Relaxed surfaces of Ba2PdH4 (Pnma)

Miller indices refer to the conventional cell with roughly a = 15.6 Å, b = 5.7 Å, c = 5.5 Å. A slab's termination, or an adsorbate's site, needn't be the most stable one. Unless it was free, the lattice is the bulk crystal's, which may come from another functional.

A (101) slab (16 Ba, 32 H and 8 Pd atoms), relaxed in r2SCAN+rVV10 with the first 26 atoms held:
56
Lattice="5.6721 0 0 0 16.5073 0 0 0 25.6251" pbc="T T F"
Pd 4.254 15.317 10.731
H 1.418 11.778 10.803
H 1.418 8.697 11.332
H 4.254 0.588 11.383
H 1.418 3.315 11.396
Ba 4.254 8.566 11.632
Ba 1.418 0.5 11.699
H 2.878 14.64 11.665
H 5.63 14.64 11.665
Pd 1.418 10.49 11.945
Ba 4.254 3.5 11.966
H 2.878 6.08 12.528
H 5.63 6.08 12.528
H 0.042 10.427 13.097
H 2.794 10.427 13.097
Pd 4.254 6.018 13.68
Ba 1.418 13.007 13.659
Ba 4.254 16.007 13.926
H 0.042 1.868 13.96
H 2.794 1.868 13.96
Ba 1.418 7.941 13.993
H 4.254 13.193 14.229
H 1.418 15.919 14.242
H 4.254 7.81 14.294
H 4.254 4.729 14.822
Pd 1.418 1.191 14.894
Ba 4.254 1.589 8.618
H 4.254 9.855 8.559
Ba 1.418 10.154 8.632
H 0.09 12.289 8.584
H 2.746 12.289 8.584
Pd 4.254 8.199 8.847
H 1.418 1.201 8.957
H 4.254 15.297 9.002
Ba 1.418 14.366 9.056
H 4.254 6.562 9.177
H 2.883 3.744 9.298
H 5.625 3.744 9.298
Pd 1.418 2.844 9.736
Ba 1.418 5.935 9.965
Ba 4.254 12.197 10.688
Ba 1.418 4.311 14.937
Ba 4.254 10.572 15.66
Pd 4.254 13.663 15.889
H 0.047 12.763 16.327
H 2.789 12.763 16.327
H 1.418 9.945 16.448
H 1.418 1.21 16.623
Ba 4.254 2.141 16.569
H 4.254 15.306 16.668
Pd 1.418 8.308 16.778
H 2.926 4.218 17.041
H 5.582 4.218 17.041
Ba 4.254 6.353 16.993
Ba 1.418 14.918 17.007
H 1.418 6.652 17.066

A (101) slab (16 Ba, 32 H and 8 Pd atoms), relaxed in r2SCAN+rVV10:
56
Lattice="5.6721 0 0 0 16.5073 0 0 0 25.6676" pbc="T T F"
H 4.254 0.558 8.203
H 1.418 11.957 8.64
Ba 4.254 12.199 8.636
H 1.418 8.67 8.685
H 1.418 3.045 8.786
Pd 4.254 15.453 8.805
Ba 1.418 0.437 8.918
Ba 4.254 8.353 8.926
Pd 1.418 10.323 9.183
H 2.875 14.444 9.31
H 5.633 14.444 9.31
Ba 4.254 3.387 9.592
H 0.011 5.847 10.218
H 2.825 5.847 10.218
H 2.857 10.354 10.34
H 5.651 10.354 10.34
Pd 4.254 6.014 11.21
Ba 1.418 12.865 11.235
Ba 1.418 7.926 11.345
H 2.856 1.915 11.455
H 5.652 1.915 11.455
Ba 4.254 16.008 11.477
H 4.254 7.805 11.647
H 1.418 16.01 11.558
H 4.254 12.997 11.725
Pd 1.418 1.199 12.253
H 4.254 4.678 12.363
Ba 1.418 4.326 12.539
Ba 4.254 10.339 13.129
H 1.418 9.987 13.305
Pd 4.254 13.466 13.415
H 1.418 1.668 13.943
H 1.418 6.86 14.021
H 4.254 15.163 14.11
H 0.02 12.751 14.213
H 2.816 12.751 14.213
Ba 1.418 15.165 14.191
Ba 4.254 6.739 14.322
Ba 4.254 1.8 14.433
Pd 1.418 8.652 14.457
H 0.021 4.311 15.327
H 2.815 4.311 15.327
H 2.847 8.819 15.45
H 5.661 8.819 15.45
Ba 1.418 11.278 16.075
H 0.039 0.222 16.358
H 2.797 0.222 16.358
Pd 4.254 4.342 16.484
Ba 1.418 6.312 16.742
Ba 4.254 14.229 16.749
H 4.254 11.62 16.882
Pd 1.418 15.72 16.862
Ba 1.418 2.466 17.031
H 4.254 2.708 17.028
H 4.254 5.995 16.982
H 1.418 14.107 17.465

A (210) slab (24 Ba, 48 H and 12 Pd atoms), relaxed in r2SCAN+rVV10:
84
Lattice="5.5139 0 0 0 19.2556 0 0 0 28.287" pbc="T T F"
Ba 0.263 2.656 8.224
Ba 2.494 12.283 8.224
H 3.333 9.617 8.328
H 4.938 19.245 8.328
Ba 4.035 6.938 8.39
H 1.271 7.043 8.417
Ba 4.236 16.565 8.39
H 1.486 16.671 8.417
H 2.392 4.45 8.539
H 0.365 14.078 8.539
H 2.327 1.373 9.422
Pd 1.253 5.581 9.42
H 0.43 11.001 9.422
Pd 1.504 15.209 9.42
Pd 3.894 0.634 9.613
Pd 4.377 10.262 9.613
H 5.357 4.762 9.997
H 2.914 14.389 9.997
Ba 1.601 8.817 10.521
Ba 1.156 18.444 10.521
H 5 1.673 10.572
H 2.492 6.12 10.649
H 3.271 11.3 10.572
H 0.265 15.747 10.649
H 4.38 8.649 10.665
H 3.891 18.277 10.665
Ba 2.554 3.371 11.251
Ba 0.203 12.999 11.251
Ba 5.014 6.321 12.488
Ba 3.257 15.949 12.488
H 4.976 3.447 12.929
H 3.295 13.075 12.929
H 1.602 0.87 12.953
H 1.155 10.497 12.953
Ba 4.343 0.692 13.07
H 2.284 7.871 13.101
Ba 3.928 10.32 13.07
H 0.473 17.499 13.101
H 2.442 4.706 13.741
H 0.315 14.334 13.741
Pd 1.178 8.966 13.991
Pd 1.579 18.594 13.991
Pd 3.935 4.003 14.296
Pd 4.335 13.631 14.296
H 5.199 8.263 14.546
H 3.072 17.891 14.546
Ba 1.171 2.649 15.217
H 5.041 5.099 15.186
Ba 1.586 12.277 15.217
H 3.23 14.726 15.186
H 3.912 2.472 15.334
H 4.359 12.1 15.334
H 2.219 9.522 15.358
H 0.538 19.15 15.358
Ba 2.257 6.648 15.799
Ba 0.5 16.276 15.799
Ba 5.311 9.599 17.036
Ba 2.96 19.226 17.036
H 1.623 4.32 17.622
H 5.249 6.85 17.638
H 1.134 13.948 17.622
H 3.022 16.478 17.638
H 0.514 1.669 17.715
H 2.243 11.297 17.715
Ba 4.358 4.153 17.766
Ba 3.913 13.781 17.766
H 2.6 8.208 18.29
H 0.157 17.836 18.29
Pd 1.62 2.707 18.674
Pd 1.137 12.335 18.674
H 3.187 1.968 18.865
Pd 4.01 7.389 18.867
H 5.084 11.596 18.865
Pd 4.261 17.016 18.867
H 5.149 8.519 19.748
H 3.122 18.147 19.748
H 4.028 5.926 19.87
Ba 1.278 6.032 19.897
H 4.243 15.554 19.87
Ba 1.479 15.66 19.897
H 0.576 3.352 19.959
H 2.181 12.98 19.959
Ba 5.251 0.686 20.063
Ba 3.02 10.314 20.063

A (201) slab (24 Ba, 48 H and 12 Pd atoms), relaxed in r2SCAN+rVV10:
84
Lattice="5.6721 0 0 0 19.0709 0 0 0 29.0172" pbc="T T F"
H 4.254 2.294 8.402
Ba 4.254 5.664 8.442
Ba 4.254 9.649 8.405
H 1.418 5.535 8.718
H 1.418 15.186 8.722
Ba 4.254 14.994 8.873
H 0.092 11.773 9.46
H 2.744 11.773 9.46
H 1.418 18.348 9.614
H 2.896 7.892 9.707
H 5.612 7.892 9.707
Pd 1.418 16.637 9.683
Ba 4.254 18.859 9.704
Pd 4.254 3.167 9.813
Pd 1.418 6.937 9.793
Pd 4.254 11.871 10.313
H 2.839 16.282 10.807
H 5.67 16.282 10.807
Ba 1.418 3.582 10.921
Ba 1.418 13.669 10.995
H 4.254 4.234 11.136
H 4.254 10.266 11.103
H 0.006 1.296 11.216
H 2.83 1.296 11.216
H 4.254 13.486 11.201
Ba 1.418 9.694 11.389
H 1.418 6.62 11.488
Ba 4.254 6.65 12.381
Ba 1.418 18.435 12.429
H 4.254 18.442 12.869
Ba 4.254 2.291 13.145
H 1.418 11.971 13.241
Ba 4.254 15.614 13.367
H 1.418 2.235 13.489
Ba 4.254 11.769 13.465
H 1.418 15.091 13.495
H 2.837 8.984 13.71
H 5.671 8.984 13.71
H 2.879 4.718 13.905
H 5.629 4.718 13.905
Pd 1.418 13.53 14.248
Pd 1.418 3.821 14.358
Pd 4.254 18.439 14.66
Pd 4.254 8.73 14.77
H 0.043 17.542 15.112
H 2.793 17.542 15.112
H 0.001 13.275 15.307
H 2.835 13.275 15.307
H 4.254 0.953 15.528
H 4.254 7.169 15.522
Ba 1.418 10.49 15.552
Ba 1.418 6.645 15.651
H 4.254 10.288 15.776
Ba 1.418 0.897 15.872
H 1.418 3.817 16.148
Ba 4.254 3.824 16.588
Ba 1.418 15.61 16.636
H 4.254 15.64 17.529
Ba 4.254 12.565 17.628
H 2.842 1.893 17.801
H 5.666 1.893 17.801
H 1.418 8.774 17.816
H 1.418 11.993 17.915
H 1.418 18.026 17.881
Ba 4.254 8.591 18.022
Ba 4.254 18.678 18.096
H 0.003 5.977 18.21
H 2.834 5.977 18.21
Pd 1.418 10.388 18.705
Pd 1.418 0.022 19.204
Pd 4.254 15.322 19.225
Ba 1.418 3.4 19.313
Pd 4.254 5.623 19.334
H 0.06 14.367 19.31
H 2.776 14.367 19.31
H 4.254 3.912 19.403
H 2.928 10.486 19.557
H 5.58 10.486 19.557
Ba 1.418 7.265 20.144
H 4.254 7.073 20.295
H 4.254 16.724 20.299
H 1.418 0.894 20.615
Ba 1.418 12.61 20.613
Ba 1.418 16.596 20.575

A (001) slab (16 Ba, 32 H and 8 Pd atoms), relaxed in r2SCAN+rVV10 with the first 22 atoms held:
56
Lattice="5.6721 0 0 0 15.5592 0 0 0 26.1994" pbc="T T F"
Ba 1.418 4.763 11.132
Pd 1.418 9.597 11.535
H 1.418 7.703 11.556
Ba 4.254 15.46 11.56
Pd 1.418 1.818 11.907
Ba 4.254 7.68 11.883
H 1.418 15.483 11.887
Ba 1.418 12.543 12.31
H 0.042 9.923 12.642
H 2.794 9.923 12.642
H 4.254 12.908 12.785
H 1.418 2.651 13.414
H 2.878 5.636 13.557
H 5.63 5.636 13.557
Ba 4.254 3.017 13.889
H 4.254 0.077 14.313
Ba 1.418 7.879 14.317
Pd 4.254 13.741 14.292
Ba 1.418 0.099 14.64
H 4.254 7.856 14.644
Pd 4.254 5.962 14.664
Ba 4.254 10.796 15.067
H 1.418 2.398 7.911
H 4.254 15.435 8.241
Ba 4.254 3.044 8.58
H 0.048 5.386 8.607
H 2.788 5.386 8.607
Ba 1.418 7.614 8.614
Ba 1.418 0.035 8.931
H 4.254 7.888 9.091
Pd 4.254 14.021 9.246
Pd 4.254 6.046 9.344
H 1.418 10.15 9.899
H 2.844 13.211 9.942
H 5.664 13.211 9.942
Ba 4.254 10.885 10.104
H 0.045 2.103 10.779
H 2.791 2.103 10.779
H 4.254 5.084 10.828
H 1.418 10.476 15.371
H 2.881 13.456 15.42
H 5.627 13.456 15.42
Ba 1.418 4.674 16.096
H 0.008 2.348 16.258
H 2.828 2.348 16.258
H 4.254 5.409 16.3
Pd 1.418 9.513 16.856
Pd 1.418 1.538 16.953
H 1.418 7.672 17.108
Ba 4.254 15.524 17.268
Ba 4.254 7.946 17.586
H 2.884 10.173 17.592
H 5.624 10.173 17.592
Ba 1.418 12.515 17.619
H 1.418 0.124 17.958
H 4.254 13.161 18.288

A (110) slab (16 Ba, 32 H and 8 Pd atoms), relaxed in r2SCAN+rVV10:
56
Lattice="5.5139 0 0 0 16.5608 0 0 0 26.5105" pbc="T T F"
H 1.581 5.62 7.716
Ba 4.311 5.875 7.869
H 3.843 0.021 8.469
H 3.395 8.327 8.546
H 5.463 3.662 9.054
Pd 1.468 4.399 9.061
Ba 2.448 10.86 9.144
Ba 2.009 1.399 9.635
H 3.027 4.464 9.754
Pd 4.472 8.562 9.905
H 0.446 12.548 9.967
H 0.497 9.323 10.08
Ba 4.339 14.89 10.365
H 4.483 6.782 10.544
Ba 1.699 6.944 10.571
H 1.593 15.14 10.628
H 5.054 0.988 11.107
H 3.365 9.309 11.133
Pd 1.594 13.366 11.119
H 3.063 12.454 11.371
Ba 4.796 4.015 11.721
Ba 0.001 10.84 12.244
H 2.501 2.006 12.309
Pd 3.982 1.124 12.526
H 0.531 13.518 12.564
H 2.329 5.361 12.783
H 3.962 15.962 13.168
Ba 1.216 16.141 13.16
H 1.206 7.908 13.342
Ba 3.973 7.729 13.351
H 5.086 1.948 13.727
H 3.288 10.352 13.946
Pd 1.225 6.185 13.985
H 5.258 5.303 14.201
Ba 2.758 13.03 14.266
Ba 2.039 3.294 14.789
H 0.306 11.416 15.14
H 2.297 6.321 15.403
Pd 4.351 10.504 15.392
H 0.608 14.561 15.377
Ba 4.456 0.365 15.939
H 4.35 8.73 15.883
H 1.726 0.527 15.967
Ba 1.582 8.98 16.145
H 3.254 14.547 16.43
H 3.203 11.321 16.544
Pd 1.715 15.308 16.605
H 0.27 2.845 16.757
Ba 4.766 5.91 16.875
Pd 4.225 2.911 17.45
Ba 5.205 13.01 17.366
H 2.706 3.647 17.457
H 1.086 7.288 18.041
H 0.638 15.543 17.965
Ba 1.554 1.434 18.641
H 4.338 1.689 18.795

A (211) slab (24 Ba, 48 H and 12 Pd atoms), relaxed in r2SCAN+rVV10 with the first 34 atoms held:
84
Lattice="7.9105 0 0 -0.2237 17.4532 0 0 0 26.2314" pbc="T T F"
H 2.608 6.709 11.234
H -0.052 9.608 11.213
H 0.06 1.018 11.282
H 3.784 0.774 11.425
H 3.672 9.637 11.494
H 1.012 12.535 11.472
H 0.065 15.704 11.826
Pd -0.038 11.303 12.058
H 6.114 11.668 12.058
Pd 3.77 2.456 12.296
Ba 0.355 3.776 12.344
H 7.51 6.654 12.463
H 5.528 2.671 12.591
H 4.967 14.744 12.595
Ba 5.822 17.417 12.967
Ba 4.31 5.333 13.135
Ba 5.934 8.868 13.057
Ba 3.377 12.12 13.097
Ba 1.753 8.585 13.174
Ba 1.865 0.036 13.264
H 2.719 2.709 13.637
H 2.159 14.782 13.641
H 0.177 10.8 13.768
Ba 7.332 13.677 13.888
Pd 3.917 14.998 13.935
H 1.572 5.785 14.173
Pd 7.725 6.15 14.173
H 7.622 1.749 14.406
H 4.015 7.817 14.737
H 6.675 4.918 14.759
H 3.903 16.68 14.807
H 7.627 16.436 14.949
H 7.739 7.845 15.019
H 5.079 10.744 14.997
H 7.518 3.24 7.798
H 5.015 13.46 7.874
H 7.631 11.393 8.288
H 3.783 0.368 8.573
H 2.136 13.488 8.885
H 2.714 8.149 9.026
Ba 3.981 5.385 9.141
Pd 4.012 13.062 9.134
H 0.803 16.503 9.086
Ba 1.783 1.749 9.222
Pd 7.328 4.196 9.177
Ba 1.886 10.887 9.41
Ba 7.316 13.982 9.46
Ba 5.715 1.622 9.615
Ba 5.653 10.585 9.584
H 1.221 4.583 9.66
Ba 0.197 7.054 9.901
Ba 3.245 15.604 10.238
H 5.995 16.509 10.231
H 6.463 4.945 10.432
H 5.362 7.737 10.423
Pd -0.113 16.884 10.481
Pd 3.612 8.021 10.556
H 3.773 12.339 10.646
H 3.533 3.353 10.748
H 4.154 14.1 15.484
H 3.914 5.114 15.585
Pd 4.075 9.433 15.675
Pd 7.8 0.57 15.751
H 2.325 9.716 15.808
H 1.224 12.508 15.799
H 1.691 0.944 16.001
Ba 4.442 1.849 15.993
Ba 7.49 10.399 16.33
Ba 2.034 6.869 16.647
H 6.466 12.87 16.571
Ba 1.972 15.831 16.616
Ba 0.371 3.471 16.772
Ba 5.8 6.566 16.821
Ba 5.903 15.705 17.01
H 6.884 0.95 17.146
Pd 3.675 4.391 17.097
Ba 3.706 12.068 17.091
Pd 0.359 13.257 17.055
H 4.972 9.305 17.206
H 5.551 3.965 17.347
H 3.904 17.085 17.659
H 0.056 6.061 17.944
H 2.672 3.993 18.357
H 0.169 14.214 18.433

A (410) slab (32 Ba, 64 H and 16 Pd atoms), relaxed in r2SCAN+rVV10 with the first 36 atoms held:
112
Lattice="5.5139 0 0 0 27.5109 0 0 0 28.4681" pbc="T T F"
H 5.2 8.748 12.41
H 3.071 22.503 12.41
H 5.056 3.586 12.49
H 3.215 17.342 12.49
H 2.443 5.008 12.85
H 2.299 10.169 12.77
H 0.314 18.763 12.85
H 0.458 23.925 12.77
H 1.544 1.213 13.369
H 1.213 14.968 13.369
Ba 4.297 1.113 13.514
Pd 3.949 4.536 13.537
Ba 3.974 14.869 13.514
Pd 4.322 18.292 13.537
H 5.056 5.855 14.046
H 3.215 19.611 14.046
Ba 1.967 7.553 14.152
Ba 0.79 21.309 14.152
Ba 4.724 10.88 14.316
Ba 3.547 24.635 14.316
H 2.299 12.578 14.422
H 0.458 26.334 14.422
Pd 1.565 0.141 14.931
Pd 1.192 13.897 14.931
Ba 1.217 3.565 14.954
Ba 1.54 17.32 14.954
H 3.97 3.465 15.099
H 4.301 17.221 15.099
H 5.2 13.426 15.618
H 3.071 27.181 15.618
H 5.056 8.264 15.698
H 3.215 22.019 15.698
H 0.458 1.092 15.978
H 2.299 14.847 15.978
H 2.443 9.686 16.058
H 0.314 23.441 16.058
H 1.746 2.964 7.535
H 1.011 16.719 7.535
Ba 4.513 2.261 8.273
Ba 3.758 16.016 8.273
Ba 1.594 7.329 8.645
Ba 1.163 21.084 8.645
Pd 1.756 4.211 8.679
Pd 1.001 17.966 8.679
H 4.274 7.958 8.76
H 3.997 21.714 8.76
H 0.263 4.92 9.244
H 2.494 18.675 9.244
H 3.283 12.763 9.374
H 4.988 26.518 9.374
H 2.982 5.139 9.477
H 5.289 18.894 9.477
H 2.507 0.712 9.918
H 0.25 14.467 9.918
H 1.337 9.901 9.975
H 1.42 23.657 9.975
Ba 4.072 10.311 10.189
Ba 4.198 24.066 10.189
Pd 4.029 0.071 10.379
Pd 4.242 13.826 10.379
H 5.141 1.369 10.877
H 3.13 15.125 10.877
Ba 1.854 2.951 11.182
Ba 4.626 6.297 11.209
Ba 0.903 16.707 11.182
Ba 3.644 20.053 11.209
H 2.066 7.607 11.254
H 0.691 21.363 11.254
Pd 1.225 9.185 11.622
Ba 1.501 12.658 11.554
Pd 1.532 22.941 11.622
Ba 1.256 26.414 11.554
H 4.289 12.558 11.9
H 3.982 26.313 11.9
H 1.532 5.876 16.568
H 1.225 19.631 16.568
Pd 3.982 9.248 16.846
Pd 4.289 23.003 16.846
Ba 4.258 5.775 16.914
Ba 4.013 19.53 16.914
H 4.823 10.826 17.214
H 3.447 24.581 17.214
Ba 3.66 1.726 17.286
Ba 1.87 12.136 17.259
Ba 4.61 15.482 17.286
Ba 0.887 25.891 17.259
H 0.373 3.309 17.591
H 2.384 17.064 17.591
Pd 1.485 4.607 18.089
Pd 1.272 18.362 18.089
Ba 1.315 8.123 18.279
Ba 1.442 21.878 18.279
H 3.007 3.966 18.55
H 4.094 8.532 18.493
H 5.264 17.722 18.55
H 4.177 22.288 18.493
H 0.225 13.295 18.991
H 2.532 27.05 18.991
H 0.526 5.671 19.094
H 2.231 19.426 19.094
H 3.02 13.514 19.224
H 5.251 27.269 19.224
H 1.517 10.475 19.708
H 1.24 24.23 19.708
Pd 3.758 0.467 19.789
Ba 4.351 11.104 19.823
Pd 4.513 14.223 19.789
Ba 3.92 24.86 19.823
Ba 1.001 2.417 20.195
Ba 1.756 16.172 20.195
H 3.768 1.714 20.933
H 4.503 15.47 20.933

A (111) slab (24 Ba, 48 H and 12 Pd atoms), relaxed in r2SCAN+rVV10 with the first 34 atoms held:
84
Lattice="7.9105 0 0 3.8434 16.0536 0 0 0 27.1222" pbc="T T F"
H 4.015 7.982 11.511
Ba 9.889 15.986 11.508
H 2.719 2.757 11.558
H 9.034 13.296 11.732
Ba 1.865 0.068 11.782
H 7.739 8.072 11.779
H 10.182 10.178 11.884
Pd 4.029 9.821 11.963
H 6.675 5.158 12.169
H 7.622 1.989 12.52
H 6.226 13.563 12.744
Ba 7.444 10.846 12.797
Pd 7.984 13.838 12.984
Ba 3.489 12.539 13.227
H 3.667 5.374 13.38
Ba 2.09 7.665 13.473
H 7.97 15.67 13.465
Ba 5.82 7.415 13.649
H 4.244 9.706 13.742
H 3.784 15.463 13.657
Ba 4.422 2.541 13.895
Pd 7.837 1.242 14.138
Ba 8.377 4.233 14.325
H 1.684 1.517 14.378
H 8.199 13.091 14.602
H 9.146 9.921 14.954
H 5.639 4.902 15.239
Pd 3.881 5.258 15.159
H 8.082 7.008 15.343
Ba 6.046 15.012 15.34
H 6.787 1.784 15.39
H 3.896 7.098 15.611
H 5.191 12.323 15.564
Ba 9.775 15.148 15.614
H 7.552 9.93 7.441
Ba 5.234 0.602 7.962
H 4.386 14.08 8.159
H 3.499 10.041 8.46
H 8.747 14.232 8.65
H 3.781 6.913 8.835
H 3.061 2.945 8.888
Pd 7.854 10.663 8.892
Pd 3.958 15.533 8.908
Ba 5.609 8.719 9.332
Ba 10.567 12.288 9.392
H 7.61 0.976 9.5
H 7.046 6.134 9.616
Ba 9.687 8.351 9.596
Ba 6.545 13.346 9.723
H 3.796 0.301 10.043
Ba 8.381 3.448 10.131
H 5.53 2.393 10.207
Pd 3.778 2.163 10.288
H 8.199 11.36 10.362
Ba 4.356 5.179 10.64
H 4.049 14.002 11.043
H 4.979 11.022 11.096
H 1.533 5.91 11.23
Pd 7.679 6.291 11.267
Pd 8.142 8.789 15.855
H 6.377 9.17 15.892
H 2.931 4.058 16.026
H 3.861 1.078 16.079
Ba 3.554 9.901 16.482
H 7.622 3.72 16.76
Pd 4.133 12.917 16.834
H 10.291 12.687 16.915
Ba 7.439 11.632 16.991
H 4.115 14.779 17.08
Ba 1.365 1.734 17.399
Ba 6.134 6.729 17.526
H 8.775 8.946 17.506
H 8.211 14.104 17.622
Ba 5.254 2.792 17.73
Ba 2.302 6.361 17.791
Pd 7.967 4.417 18.23
H 4.849 12.135 18.234
Pd 7.795 15.6 18.214
H 4.129 8.167 18.288
H 7.074 0.848 18.472
H 4.411 5.039 18.662
H 3.524 1 18.964
Ba 10.587 14.478 19.16
H 8.269 5.15 19.681

A (010) slab (32 Ba, 64 H and 16 Pd atoms), relaxed in r2SCAN+rVV10 with the first 48 atoms held:
112
Lattice="11.0278 0 0 5.5139 15.5592 0 0 0 27.229" pbc="T T F"
Ba 1.217 0.099 12.196
Ba 6.731 0.099 12.196
Pd 3.949 1.818 12.196
Pd 9.463 1.818 12.196
H 2.443 2.651 12.196
H 7.957 2.651 12.196
Ba 4.724 4.763 12.196
Ba 10.238 4.763 12.196
H 4.301 7.703 12.196
H 9.815 7.703 12.196
Ba 7.054 7.879 12.196
Ba 12.568 7.879 12.196
Pd 4.322 9.597 12.196
Pd 9.835 9.597 12.196
H 5.828 10.431 12.196
H 11.342 10.431 12.196
Ba 9.06 12.543 12.196
Ba 14.574 12.543 12.196
H 9.484 15.483 12.196
H 14.998 15.483 12.196
H 5.056 2.144 13.572
H 10.57 2.144 13.572
H 8.728 9.923 13.572
H 14.242 9.923 13.572
H 2.299 5.636 13.657
H 7.813 5.636 13.657
H 5.972 13.416 13.657
H 11.485 13.416 13.657
H 1.544 0.077 15.033
H 7.058 0.077 15.033
Ba 1.967 3.017 15.033
Ba 7.481 3.017 15.033
H 5.2 5.129 15.033
H 10.714 5.129 15.033
Pd 6.706 5.962 15.033
Pd 12.22 5.962 15.033
Ba 3.974 7.68 15.033
Ba 9.488 7.68 15.033
H 6.727 7.856 15.033
H 12.241 7.856 15.033
Ba 6.303 10.796 15.033
Ba 11.817 10.796 15.033
H 8.585 12.908 15.033
H 14.099 12.908 15.033
Pd 7.079 13.741 15.033
Pd 12.592 13.741 15.033
Ba 9.811 15.46 15.033
Ba 15.325 15.46 15.033
H 10.108 2.139 8.132
H 2.02 5.6 8.052
H 8.926 9.946 8.135
H 11.598 13.515 8.099
Ba 3.717 7.477 9.108
Ba 10.043 15.392 9.138
Ba 9.63 7.624 9.196
Ba 15.179 15.335 9.2
Ba 1.532 2.875 9.311
H 6.711 7.84 9.322
Ba 11.158 10.997 9.299
H 7.098 15.519 9.27
H 7.121 0.724 9.42
H 10.507 5.066 9.444
H 5.272 5.234 9.415
H 12.201 8.523 9.369
Ba 7.981 3.2 9.468
Ba 6.582 10.709 9.492
H 14.151 12.927 9.464
H 8.678 12.982 9.454
Pd 12.149 5.579 9.598
Pd 12.558 13.446 9.641
Pd 6.685 6.062 9.829
Pd 7.194 13.745 9.837
H 3.879 9.867 10.48
H 4.797 2.148 10.648
H 8.212 5.851 10.607
H 5.666 13.516 10.572
H 10.433 2.107 10.741
H 2.376 5.773 10.749
H 11.221 13.599 10.723
H 8.794 9.909 10.779
H 7.748 5.65 16.45
H 5.32 1.961 16.506
H 14.166 9.786 16.48
H 6.109 13.453 16.488
H 8.33 9.708 16.622
H 11.744 13.411 16.581
H 10.876 2.043 16.657
H 12.663 5.692 16.749
Pd 9.347 1.815 17.392
Pd 9.857 9.497 17.4
Pd 3.983 2.113 17.588
Pd 4.392 9.981 17.631
Ba 9.96 4.851 17.737
H 2.391 2.632 17.765
H 7.864 2.577 17.775
H 11.269 10.325 17.814
H 6.035 10.493 17.785
Ba 8.561 12.359 17.761
H 9.42 14.835 17.809
Ba 5.383 4.562 17.93
H 4.341 7.036 17.86
H 9.831 7.719 17.907
Ba 15.01 12.685 17.918
H 9.444 0.04 17.959
Ba 1.362 0.224 18.029
Ba 6.912 7.935 18.033
Ba 6.499 0.167 18.091
Ba 12.825 8.082 18.121
H 4.944 2.045 19.13
H 7.616 5.613 19.094
H 6.434 13.42 19.097
H 14.522 9.959 19.176
